Relaxed structures: amorphous As27Ge18Se46.8Te8.2

A learned potential made each cell by melting and quenching, and set its density. DFT then relaxed only the atoms.

A cell of the glass (As22Ge15Se38Te7), relaxed in r2SCAN-D3:
82
Lattice="13.6434 0 0 0 13.6434 0 0 0 13.6434" pbc="T T T"
Se 10.061 1.796 0.127
Te 2.418 10.07 0.214
Ge 9.486 5.123 0.405
Se 1.656 6.391 0.771
Se 11.753 5.773 0.859
Ge 11.845 11.336 0.909
Ge 4.448 13.455 1.091
Se 6.343 9.49 1.317
As 10.75 7.898 1.386
Se 5.046 5.513 1.583
Se 5.615 1.725 1.663
Ge 4.148 10.001 2.131
Se 9.751 11.56 2.055
Se 8.326 4.253 2.35
As 0.083 11.889 2.353
Ge 3.123 6.407 2.648
Se 4.009 12.157 3.074
Ge 6.762 5.902 3.175
Te 7.546 8.416 3.281
As 1.012 3.381 3.355
Se 12.709 0.097 3.456
Ge 10.449 13.11 3.741
Se 3.55 8.437 3.843
Se 8.987 1.288 3.94
Se 2.401 1.526 3.898
Ge 4.685 2.515 3.858
As 0.167 9.922 3.917
As 7.059 13.345 3.98
Se 2.123 5.236 4.43
Te 10.28 5.755 4.514
As 11.537 9.439 4.832
Se 13.007 3.195 5.125
Se 5.523 0.716 5.434
As 5.777 5.145 5.364
Se 1.237 11.439 5.436
As 7.827 11.493 5.625
Te 12.217 7.185 5.924
Se 7.394 3.586 6.148
As 9.994 12.532 6.121
Te 6.711 7.308 6.627
Ge 9.11 5.148 6.913
Ge 11.285 10.569 6.978
Ge 0.471 2.669 7.161
Se 3.146 6.733 7.377
As 1.319 10.067 7.386
Se 2.811 2.5 7.485
Se 4.883 10.441 7.479
As 9.043 0.724 7.674
As 6.577 12.165 7.678
Se 13.34 0.547 7.902
Te 10.414 2.888 8.001
Se 9.613 9.283 8.076
As 3 11.786 8.223
Se 13.364 4.434 8.644
Se 12.996 10.858 8.618
As 5.149 7.172 8.702
Ge 1.624 5.828 8.989
Ge 8.304 11.047 9.097
As 5.276 4.81 9.501
Se 9.655 13.035 9.591
As 2.52 2.139 9.856
Se 4.527 0.782 10.025
As 0.53 0.51 10.122
Se 8.635 5.934 10.176
Se 0.689 7.486 10.455
Se 2.688 11.111 10.531
Se 3.233 5.217 10.809
As 3.004 7.79 10.959
Ge 9.611 8.027 11.187
Te 7.492 9.743 11.164
Se 12.874 2.224 11.259
As 6.717 5.352 11.467
Ge 3.814 12.901 11.695
Se 7.303 3.04 11.969
As 9.637 3.531 12.135
Se 11.992 12.523 12.501
Se 5.689 12.316 13.017
Se 2.459 0.228 13.389
As 12.381 1.103 13.356
As 3.373 7.71 13.373
Se 8.731 7.414 13.594
Se 12.106 9.185 13.551

A cell of the glass (As22Ge14Se38Te7), relaxed in r2SCAN-D3:
81
Lattice="13.5947 0 0 0 13.5947 0 0 0 13.5947" pbc="T T T"
Se 6.354 4.993 0.161
As 3.78 11.633 0.293
Se 9.8 12.463 0.425
Se 1.831 12.995 0.381
As 12.172 11.975 0.656
As 1.521 2.982 0.876
Te 9.602 2.998 0.941
As 0.31 5.168 0.986
As 5.689 1.523 1.177
As 2.569 6.147 1.349
As 8.191 8.941 1.286
Se 11.86 9.809 1.708
Se 6.366 7.48 2.049
Se 3.174 9.93 2.016
Se 3.266 4.004 2.243
Se 7.092 10.945 2.227
Se 0.285 1.86 2.623
Ge 7.777 1.932 2.551
Ge 1.851 0.056 2.689
Ge 5.361 9.472 2.859
Te 4.413 0.346 3.313
As 1.972 7.353 3.449
As 0.978 11.598 3.831
As 8.975 0.178 3.904
Se 7.344 3.842 3.925
Se 12.208 7.283 4.049
As 0.359 5.561 4.143
Se 12.226 11.927 4.206
Te 4.1 6.41 4.584
Se 10.542 1.689 4.987
As 8.146 8.777 4.987
As 10.776 5.86 5.417
Te 5.429 8.804 5.468
Te 7.129 0.071 5.717
Ge 12.004 0.011 5.882
Ge 6.887 2.651 5.947
Se 0.456 1.252 6.237
Se 3.737 12.457 6.186
Se 1.692 9.324 6.339
As 1.448 11.812 6.268
Se 7.763 10.578 6.395
Se 0.8 5.219 6.497
Se 9.238 7.32 6.572
Se 4.795 3.382 6.852
Ge 12.476 6.483 7.104
As 11.103 10.113 7.243
Ge 13.272 8.845 7.475
Se 8.26 3.337 7.788
Se 11.304 12.474 7.888
Ge 0.227 1.157 8.648
Ge 4.376 11.517 8.568
Ge 6.175 3.939 8.716
Se 11.587 1.902 8.847
Se 6.811 7.932 8.931
Se 11.537 5.771 9.175
Se 6.562 12.367 9.38
Se 10.321 9.514 9.451
Se 0.765 12.572 9.464
Se 0.456 8.588 9.717
Se 1.091 2.871 10.095
Ge 6.582 5.95 10.144
Te 4.72 9.005 10.195
Ge 11.881 7.872 10.263
As 3.033 12.774 10.36
Se 9.094 1.031 10.829
Te 5.269 2.538 10.815
As 12.384 3.047 10.825
Se 8.653 5.031 10.912
Ge 6.773 0.39 11.079
Se 2.815 10.765 11.744
As 5.027 6.106 12.084
Se 0.116 5.75 12.249
Se 12.68 10.879 12.16
As 7.536 3.463 12.365
Se 12.482 1.183 12.492
Se 7.788 8.945 12.522
As 11.755 7.15 12.619
As 5.441 8.482 12.673
Ge 10.166 0.944 12.954
Se 6.493 13.29 13.374
As 13.238 8.963 13.5

A cell of the glass (As22Ge15Se38Te6), relaxed in r2SCAN-D3:
81
Lattice="13.574 0 0 0 13.574 0 0 0 13.574" pbc="T T T"
As 12.036 5.173 0.747
Te 11.191 0.095 0.76
Ge 9.561 2.105 0.821
Se 3.149 5.905 0.802
Se 6.455 9.251 0.809
Se 13.524 3.232 0.941
Se 1.094 13.154 1.337
Ge 5.878 3.436 1.556
Se 7.549 1.504 1.724
Se 4.894 12.786 1.687
Ge 9.832 9.307 1.926
As 7.843 10.806 2.025
Se 10.378 4.066 2.243
Ge 2.811 12.199 2.674
Te 12.026 10.318 2.841
Se 9.323 7.28 3.043
Ge 12.445 2.969 3.05
Se 2.317 9.918 3.131
Se 7.084 4.396 3.563
Se 12.02 0.825 3.913
Te 1.033 6.391 3.941
Se 6.968 10.128 4.169
As 5.698 6.163 4.319
Se 2.817 13.526 4.634
As 11.989 8.519 4.794
Ge 13.228 4.42 4.875
Ge 8.387 8.37 4.91
Ge 2.063 9.944 5.479
Se 4.291 4.753 5.724
Te 10.906 4.88 5.944
Te 8.8 1.613 5.972
Se 1.061 2.862 6.013
As 9.152 12.453 5.99
Ge 2.56 6.331 6.07
As 11.44 1.446 6.219
Se 7.149 6.822 6.162
Se 3.676 8.391 6.325
Se 10.128 9.254 6.281
Se 13.494 9.502 6.412
As 2.638 12.128 6.532
Se 11.431 12.614 6.682
Se 4.847 11.27 6.981
As 6.127 13.27 7.368
Se 1.365 6.087 8.131
Se 8.026 12.011 8.094
Ge 0.975 3.761 8.205
As 4.371 2.383 8.361
As 11.322 5.248 8.54
Ge 9.244 2.07 8.837
Se 9.065 4.592 8.928
Se 12.522 3.285 9.286
Se 2.301 2.313 9.532
As 5.967 3.898 9.536
Se 12.044 8.747 9.547
Se 1.882 9.446 9.535
As 5.307 0.436 9.57
As 2.706 11.682 9.919
As 10.013 9.858 10.095
As 7.152 1.9 10.334
Se 11.021 13.297 10.416
Se 5.866 10.163 10.574
Se 4.606 6.905 10.958
As 0.166 9.227 11.233
Se 0.967 12.702 11.21
As 9.047 8.152 11.621
Ge 5.144 4.683 11.711
Se 0.645 6.89 11.688
Ge 4.051 11.007 11.842
As 10.755 11.417 11.903
As 11.995 1.23 12.081
As 9.982 2.754 12.054
Se 10.885 4.941 12.252
Ge 7.432 9.827 12.314
Ge 2.874 7.336 12.492
Se 8.508 11.915 12.657
Te 2.901 3.901 12.821
As 2.124 0.405 12.918
As 4.524 13.164 12.959
Se 6.937 4.749 13.259
Se 2.829 9.584 13.314
Se 10.67 8.485 13.405

A cell of the glass (As22Ge15Se38Te7), relaxed in r2SCAN-D3:
82
Lattice="13.6434 0 0 0 13.6434 0 0 0 13.6434" pbc="T T T"
Se 5.148 7.686 0.037
Se 11.223 13.571 0.071
Ge 3.195 3.11 0.321
Te 0.938 7.812 0.304
As 8.32 11.343 0.338
Se 6.064 12.149 0.566
Te 0.986 12.91 0.71
Se 12.044 3.775 0.926
Se 5.347 3.895 1.109
As 8.144 3.672 1.265
Ge 3.26 8.228 1.368
Ge 11.085 1.711 1.697
Ge 5.55 6.171 1.844
As 12.5 10.293 1.932
Se 1.641 2.317 1.995
Se 3.225 10.473 2.076
Se 8.758 1.626 2.266
As 9.614 5.493 2.324
Se 11.196 8.32 2.465
As 5.574 10.775 2.461
Se 7.602 6.736 2.978
Te 5.37 1.081 3.221
Se 3.678 6.77 3.204
Se 10.933 11.662 3.281
Se 13.505 5.341 3.404
Se 12.367 1.329 3.783
Ge 3.054 2.013 3.906
As 4.807 12.387 4.234
As 10.363 9.571 4.354
Ge 12.162 3.704 4.503
Se 9.885 4.472 4.506
As 0.588 8.81 4.479
Se 5.19 4.711 5.239
As 2.973 3.992 5.412
As 0.485 6.5 5.417
Se 6.716 12.006 5.642
Te 2.274 0.268 5.833
As 12.309 9.507 5.902
Ge 13.369 1.219 6.1
As 6.83 3.102 6.097
As 2.231 9.58 6.188
As 11.968 7.106 6.474
As 10.294 13.575 6.617
Se 5.582 8.027 6.689
Se 12.94 3.549 6.758
As 3.266 7.424 6.846
Ge 3.326 2.336 7.216
Se 9.398 11.431 7.295
Se 7.706 4.952 7.428
As 5.257 11.648 7.529
Se 12.483 13.215 7.583
Se 5.585 1.826 7.703
Se 9.147 1.189 8.366
Se 6.009 9.553 8.412
As 1.082 9.723 8.409
Ge 13.16 7.828 8.471
Se 1.99 2.262 9.154
Se 10.367 4.573 9.19
As 2.734 7.987 9.22
Ge 8.538 12.668 9.164
Se 1.021 6.292 9.526
Te 10.961 8.829 9.54
Se 4.598 5.086 9.632
Se 6.192 12.594 9.558
As 6.981 4.52 9.682
Ge 9.944 6.616 10.389
Se 7.547 6.757 10.428
Te 12.254 3.433 10.544
Ge 3.44 3.316 10.764
Se 13.53 12.601 10.755
As 9.853 11.772 11.065
Se 8.223 10.185 11.836
Se 1.574 9.333 12.02
Te 4.404 1.447 12.278
Se 1.984 4.372 12.344
Ge 13.445 0.777 12.422
Se 8.7 3.366 12.602
Ge 10.907 4.21 12.583
Se 10.838 6.556 12.589
Ge 0.182 11.198 12.596
As 8.983 13.409 12.742
Se 11.746 10.214 13.294

A cell of the glass (As22Ge14Se38Te7), relaxed in r2SCAN-D3:
81
Lattice="13.5947 0 0 0 13.5947 0 0 0 13.5947" pbc="T T T"
Se 5.351 3.201 0.115
Se 5.813 7.115 0.181
As 12.184 4.86 0.253
As 3.701 12.352 0.611
Se 2.084 5.34 1.081
As 0.957 7.481 1.181
As 2.923 9.035 1.709
As 9.998 12.416 1.708
As 13.441 0.483 1.799
Se 12.882 10.442 1.889
Ge 9.419 3.047 2.032
Se 1.92 12.973 2.482
Se 7.478 4.297 2.556
Ge 11.893 5.69 2.629
As 9.639 6.843 2.871
Te 8.762 0.68 3.033
Ge 1.381 10.581 2.952
Ge 6.778 11.611 3.018
As 12.046 12.382 3.046
Ge 2.347 5.148 3.466
Se 6.486 9.025 3.461
Se 10.393 8.992 3.624
Te 11.33 3.399 3.724
Te 4.651 6.305 3.996
Se 4.774 12.52 4.076
Se 4.838 2.56 4.27
Te 0.21 6.431 4.34
As 2.48 2.816 4.404
Ge 8.357 9.362 4.74
As 7.893 3.974 4.858
As 9.6 5.818 5.176
Se 1.253 10.516 5.313
Se 8.323 11.636 5.353
As 3.19 8.973 5.507
As 5.512 4.438 5.649
Ge 5.769 11.981 6.233
Se 8.251 7.487 6.453
Te 12.638 1.82 6.823
Te 2.34 3.831 6.81
Se 12.157 8.322 6.827
Se 2.006 7.433 6.906
Se 6.067 0.73 7.012
As 0.945 0.107 7.154
Se 4.691 9.42 7.418
As 11.736 10.563 7.635
Se 9.708 4.01 7.729
Se 9.691 0.137 7.975
Ge 10.191 7.743 8.005
As 2.724 1.592 8.129
As 4.106 7.154 8.115
Se 12.907 5.534 8.749
Ge 7.43 0.139 8.819
Se 0.19 10.531 8.887
Ge 13.056 3.16 9.009
Se 9.936 9.799 9.127
Ge 9.772 2.137 9.229
As 10.551 5.606 9.341
Se 0.402 12.823 9.329
Se 4.897 4.195 9.554
Se 6.584 11.779 9.874
Se 1.538 2.514 9.986
Se 7.131 7.464 10.181
Se 3.273 7.533 10.334
Se 7.716 1.94 10.379
As 6.968 5.116 10.526
Se 11.554 2.494 10.728
As 3.339 5.22 11.091
Se 10.093 12.239 11.625
Ge 5.351 1.407 11.939
As 5.909 8.699 11.965
Ge 7.737 11.937 11.964
Te 2.867 0.199 12.325
Se 0.496 7.489 12.367
Ge 5.392 5.186 12.45
Se 11.823 7.018 12.797
Se 7.804 9.802 12.99
Se 12.949 13.476 13.135
As 10.54 0.269 13.331
Se 2.68 10.377 13.332
Se 6.793 13.504 13.449
Se 9.922 4.082 13.514

A cell of the glass (As22Ge15Se38Te6), relaxed in r2SCAN-D3:
81
Lattice="13.574 0 0 0 13.574 0 0 0 13.574" pbc="T T T"
Se 11.467 1.57 0.189
Se 1.581 5.124 0.225
Se 1.265 13.091 0.437
Ge 2.125 1.846 0.497
As 8.579 6.954 0.645
Se 6.36 10.198 0.58
Ge 12.319 12.998 0.555
Se 11.473 4.731 1.17
Se 11.527 8.56 1.635
As 10.002 10.391 1.945
As 11.973 2.619 2.311
As 4.009 4.211 2.251
As 9.463 5.292 2.3
Se 4.506 13.298 2.296
Ge 6.141 11.536 2.583
Se 11.686 12.011 2.586
Ge 2.372 12.364 2.58
Se 2.005 10.052 2.714
Se 7.996 13.01 2.684
Se 2.25 2.581 2.757
As 2.9 6.267 3.113
Se 5.035 7.265 3.127
Se 9.882 2.048 3.275
Ge 10.607 7.186 3.372
Se 5.489 3.709 4.127
Se 12.647 6.714 4.443
Se 1.142 13.065 4.432
As 0.547 10.65 4.587
As 6.264 5.889 4.715
As 9.152 12.229 4.67
Se 9.004 8.268 4.761
Te 5.712 10.469 4.913
Ge 10.382 2.543 5.549
Te 2.469 5.596 5.647
Se 6.58 0.805 5.836
Se 12.687 3.093 5.781
Se 9.482 4.712 6.084
Ge 11.793 5.272 6.117
Se 2.06 9.816 6.227
As 7.289 12.084 6.225
Te 10.457 9.719 6.265
Te 4.771 6.485 6.782
As 9.761 0.549 6.903
Se 3.664 2.524 7.436
Te 12.127 0.01 7.85
Ge 5.672 1.356 7.964
As 0.484 9.651 8.047
Se 12.321 6.385 8.135
As 10.291 7.767 8.074
Se 0.632 3.379 8.895
Ge 9.127 1.682 9.053
Se 7.069 2.923 9.12
As 2.107 8.09 9.096
Se 7.261 10.001 9.106
As 2.31 1.674 9.214
Te 4.878 12.93 9.392
Se 1.208 11.46 9.504
Se 7.43 6.549 9.621
As 12.69 1.73 9.838
Se 11.106 9.242 9.803
Se 10.77 3.092 10.148
As 3.057 10.087 10.249
Ge 7.096 11.992 10.436
Se 9.074 13.29 10.458
Se 4.138 4.906 10.78
As 0.68 7.076 10.806
As 7.121 8.485 10.954
Ge 3.002 2.884 11.266
Ge 8.261 5.017 11.379
Ge 9.516 8.811 11.53
Ge 2.645 6.276 11.997
Se 11.726 11.801 12.204
Se 10.175 6.636 12.391
Se 0.285 8.765 12.403
As 0.848 3.246 12.491
As 2.397 9.826 12.592
Se 4.18 1.606 12.945
Se 3.944 8.022 12.927
As 7.473 12.026 12.945
Ge 9.706 10.8 13.06
Se 6.793 5.693 13.278
